Relaxed structures from a DFT study of Al(CH3)2Cl adsorbed on Al-terminated γ-TiAl(110)

They can include metastable forms and reference structures, such as a clean host or a free molecule. Learned potentials proposed many of the starting structures, and made any amorphous part.

A slab (Al49C2ClH6Ti36), relaxed in rev-vdW-DF2 with the first 48 atoms held:
94
Lattice="12.1905 0 0 -4.0635 11.2331 0 0 0 25" pbc="T T F"
Al 0 1.404 6
Al 4.064 1.404 6
Al 8.127 1.404 6
Al 0 4.212 6
Al 4.064 4.212 6
Al 8.127 4.212 6
Al 0 7.021 6
Al 4.064 7.021 6
Al 8.127 7.021 6
Al 0 9.829 6
Al 4.064 9.829 6
Al 8.127 9.829 6
Ti 2.032 0 7.404
Ti 6.095 0 7.404
Ti 10.159 0 7.404
Ti 2.032 2.808 7.404
Ti 6.095 2.808 7.404
Ti 10.159 2.808 7.404
Ti -2.032 5.617 7.404
Ti 2.032 5.617 7.404
Ti 6.095 5.617 7.404
Ti -2.032 8.425 7.404
Ti 2.032 8.425 7.404
Ti 6.095 8.425 7.404
Al 0 1.404 8.808
Al 4.064 1.404 8.808
Al 8.127 1.404 8.808
Al 0 4.212 8.808
Al 4.064 4.212 8.808
Al 8.127 4.212 8.808
Al 0 7.021 8.808
Al 4.064 7.021 8.808
Al 8.127 7.021 8.808
Al 0 9.829 8.808
Al 4.064 9.829 8.808
Al 8.127 9.829 8.808
Ti 2.032 0 10.212
Ti 6.095 0 10.212
Ti 10.159 0 10.212
Ti 2.032 2.808 10.212
Ti 6.095 2.808 10.212
Ti 10.159 2.808 10.212
Ti -2.032 5.617 10.212
Ti 2.032 5.617 10.212
Ti 6.095 5.617 10.212
Ti -2.032 8.425 10.212
Ti 2.032 8.425 10.212
Ti 6.095 8.425 10.212
Al 0.002 1.406 11.632
Al 4.064 1.405 11.629
Al 8.125 1.402 11.632
Al -0.001 4.219 11.64
Al 4.068 4.216 11.629
Al 8.122 4.215 11.628
Al -0.001 7.009 11.643
Al 4.075 7.028 11.647
Al 0 9.823 11.63
Al 4.067 9.823 11.635
Al 8.124 9.824 11.63
Al 8.118 7.029 11.654
Ti 10.155 0.001 13.027
Ti 2.032 2.813 13.038
Ti 6.09 2.813 13.031
Ti 10.162 2.806 13.04
Ti 2.02 8.412 13.049
Ti -2.015 11.23 13.037
Ti 2.018 11.229 13.039
Ti 2.069 5.622 13.072
Ti 6.1 5.634 13.066
Ti 10.119 5.623 13.076
Ti -2.014 8.412 13.055
Ti 6.093 8.424 13.13
Al 4.069 4.193 14.35
Al 8.113 4.182 14.343
Al 4.04 9.843 14.341
Al 8.164 9.855 14.316
Al 0.006 1.403 14.352
Al 4.065 1.403 14.353
Al 8.118 1.393 14.35
Al 0 4.219 14.361
Al 0.001 7.007 14.389
Al 0.002 9.822 14.369
Al 4.01 7.019 14.527
Al 8.2 7.019 14.612
Al 6.259 8.249 15.914
H 8.709 6.162 16.72
C 8.018 7.025 16.745
Cl 4.452 6.954 16.848
H 8.551 7.837 17.261
C 6.358 9.62 17.337
H 7.263 10.247 17.258
H 5.493 10.301 17.276
H 7.203 6.663 17.399
H 6.355 9.155 18.336

A slab (Al49C2ClH6Ti36), relaxed in rev-vdW-DF2 with the first 48 atoms held:
94
Lattice="12.1905 0 0 -4.0635 11.2331 0 0 0 25" pbc="T T F"
Al 0 1.404 6
Al 4.064 1.404 6
Al 8.127 1.404 6
Al 0 4.212 6
Al 4.064 4.212 6
Al 8.127 4.212 6
Al 0 7.021 6
Al 4.064 7.021 6
Al 8.127 7.021 6
Al 0 9.829 6
Al 4.064 9.829 6
Al 8.127 9.829 6
Ti 2.032 0 7.404
Ti 6.095 0 7.404
Ti 10.159 0 7.404
Ti 2.032 2.808 7.404
Ti 6.095 2.808 7.404
Ti 10.159 2.808 7.404
Ti -2.032 5.617 7.404
Ti 2.032 5.617 7.404
Ti 6.095 5.617 7.404
Ti -2.032 8.425 7.404
Ti 2.032 8.425 7.404
Ti 6.095 8.425 7.404
Al 0 1.404 8.808
Al 4.064 1.404 8.808
Al 8.127 1.404 8.808
Al 0 4.212 8.808
Al 4.064 4.212 8.808
Al 8.127 4.212 8.808
Al 0 7.021 8.808
Al 4.064 7.021 8.808
Al 8.127 7.021 8.808
Al 0 9.829 8.808
Al 4.064 9.829 8.808
Al 8.127 9.829 8.808
Ti 2.032 0 10.212
Ti 6.095 0 10.212
Ti 10.159 0 10.212
Ti 2.032 2.808 10.212
Ti 6.095 2.808 10.212
Ti 10.159 2.808 10.212
Ti -2.032 5.617 10.212
Ti 2.032 5.617 10.212
Ti 6.095 5.617 10.212
Ti -2.032 8.425 10.212
Ti 2.032 8.425 10.212
Ti 6.095 8.425 10.212
Al -0.002 1.402 11.632
Al 4.065 1.407 11.632
Al 8.127 1.405 11.629
Al -0.004 4.215 11.628
Al 4.062 4.22 11.64
Al 8.131 4.216 11.629
Al 4.062 7.009 11.643
Al 8.138 7.028 11.647
Al -0.003 9.824 11.63
Al 4.064 9.823 11.63
Al 8.13 9.823 11.635
Al -0.009 7.029 11.654
Ti 2.029 0.002 13.026
Ti 2.035 2.806 13.04
Ti 6.096 2.813 13.039
Ti 10.153 2.812 13.03
Ti 6.083 8.412 13.05
Ti 2.049 11.231 13.038
Ti 6.081 11.228 13.039
Ti -2.027 5.634 13.065
Ti 1.991 5.623 13.076
Ti 6.133 5.622 13.072
Ti -2.032 8.424 13.131
Ti 2.049 8.412 13.055
Al -0.015 4.182 14.342
Al 8.133 4.194 14.349
Al 8.104 9.843 14.34
Al 0.036 9.855 14.316
Al -0.009 1.393 14.35
Al 4.07 1.404 14.353
Al 8.128 1.404 14.353
Al 4.063 4.219 14.361
Al 4.064 7.007 14.389
Al 4.065 9.822 14.369
Al 8.075 7.02 14.526
Al 0.072 7.017 14.608
Al -1.863 8.241 15.921
H 0.572 6.159 16.714
C -0.114 7.025 16.747
Cl 8.512 6.956 16.85
H 0.426 7.835 17.26
C -1.771 9.62 17.336
H -0.865 10.246 17.259
H -2.636 10.3 17.266
H -0.926 6.667 17.407
H -1.783 9.158 18.336

A slab (Al49C2ClH6Ti36), relaxed in rev-vdW-DF2 with the first 48 atoms held:
94
Lattice="12.1905 0 0 -4.0635 11.2331 0 0 0 25" pbc="T T F"
Al 0 1.404 6
Al 4.064 1.404 6
Al 8.127 1.404 6
Al 0 4.212 6
Al 4.064 4.212 6
Al 8.127 4.212 6
Al 0 7.021 6
Al 4.064 7.021 6
Al 8.127 7.021 6
Al 0 9.829 6
Al 4.064 9.829 6
Al 8.127 9.829 6
Ti 2.032 0 7.404
Ti 6.095 0 7.404
Ti 10.159 0 7.404
Ti 2.032 2.808 7.404
Ti 6.095 2.808 7.404
Ti 10.159 2.808 7.404
Ti -2.032 5.617 7.404
Ti 2.032 5.617 7.404
Ti 6.095 5.617 7.404
Ti -2.032 8.425 7.404
Ti 2.032 8.425 7.404
Ti 6.095 8.425 7.404
Al 0 1.404 8.808
Al 4.064 1.404 8.808
Al 8.127 1.404 8.808
Al 0 4.212 8.808
Al 4.064 4.212 8.808
Al 8.127 4.212 8.808
Al 0 7.021 8.808
Al 4.064 7.021 8.808
Al 8.127 7.021 8.808
Al 0 9.829 8.808
Al 4.064 9.829 8.808
Al 8.127 9.829 8.808
Ti 2.032 0 10.212
Ti 6.095 0 10.212
Ti 10.159 0 10.212
Ti 2.032 2.808 10.212
Ti 6.095 2.808 10.212
Ti 10.159 2.808 10.212
Ti -2.032 5.617 10.212
Ti 2.032 5.617 10.212
Ti 6.095 5.617 10.212
Ti -2.032 8.425 10.212
Ti 2.032 8.425 10.212
Ti 6.095 8.425 10.212
Al -0.004 1.395 11.621
Al 4.062 1.409 11.636
Al 8.131 1.414 11.634
Al -0.005 4.218 11.636
Al 4.055 4.21 11.638
Al 8.138 4.225 11.646
Al -0.003 7.019 11.64
Al 4.056 7.021 11.637
Al 8.136 7.011 11.645
Al 0.001 9.837 11.622
Al 4.063 9.827 11.633
Al 8.127 9.815 11.637
Ti 6.115 0.015 13.037
Ti 10.171 2.815 13.038
Ti 2.021 5.616 13.046
Ti -2.042 11.224 13.032
Ti 6.088 11.229 13.036
Ti 2 2.804 13.05
Ti 6.1 2.823 13.059
Ti -1.957 5.626 13.143
Ti 6.058 5.615 13.068
Ti -2.017 8.414 13.056
Ti 2.015 8.433 13.05
Ti 6.089 8.409 13.057
Al -0.003 1.369 14.336
Al 0.012 9.876 14.321
Al 4.054 1.412 14.35
Al 8.139 1.416 14.367
Al 4.026 4.206 14.379
Al 8.136 4.224 14.355
Al 4.029 7.022 14.38
Al 8.112 7.015 14.356
Al 4.058 9.828 14.361
Al 8.123 9.812 14.364
Al 0.057 4.169 14.505
Al 0.1 7.075 14.544
Al -1.717 5.886 15.967
H 0.858 7.6 16.629
C -0.202 7.299 16.715
Cl -0.387 4.045 16.822
H -0.777 8.209 16.947
H 8.546 7.003 17.34
H 8.422 5.234 17.421
C 9.136 6.073 17.414
H -0.195 6.645 17.603
H 9.649 6.084 18.39
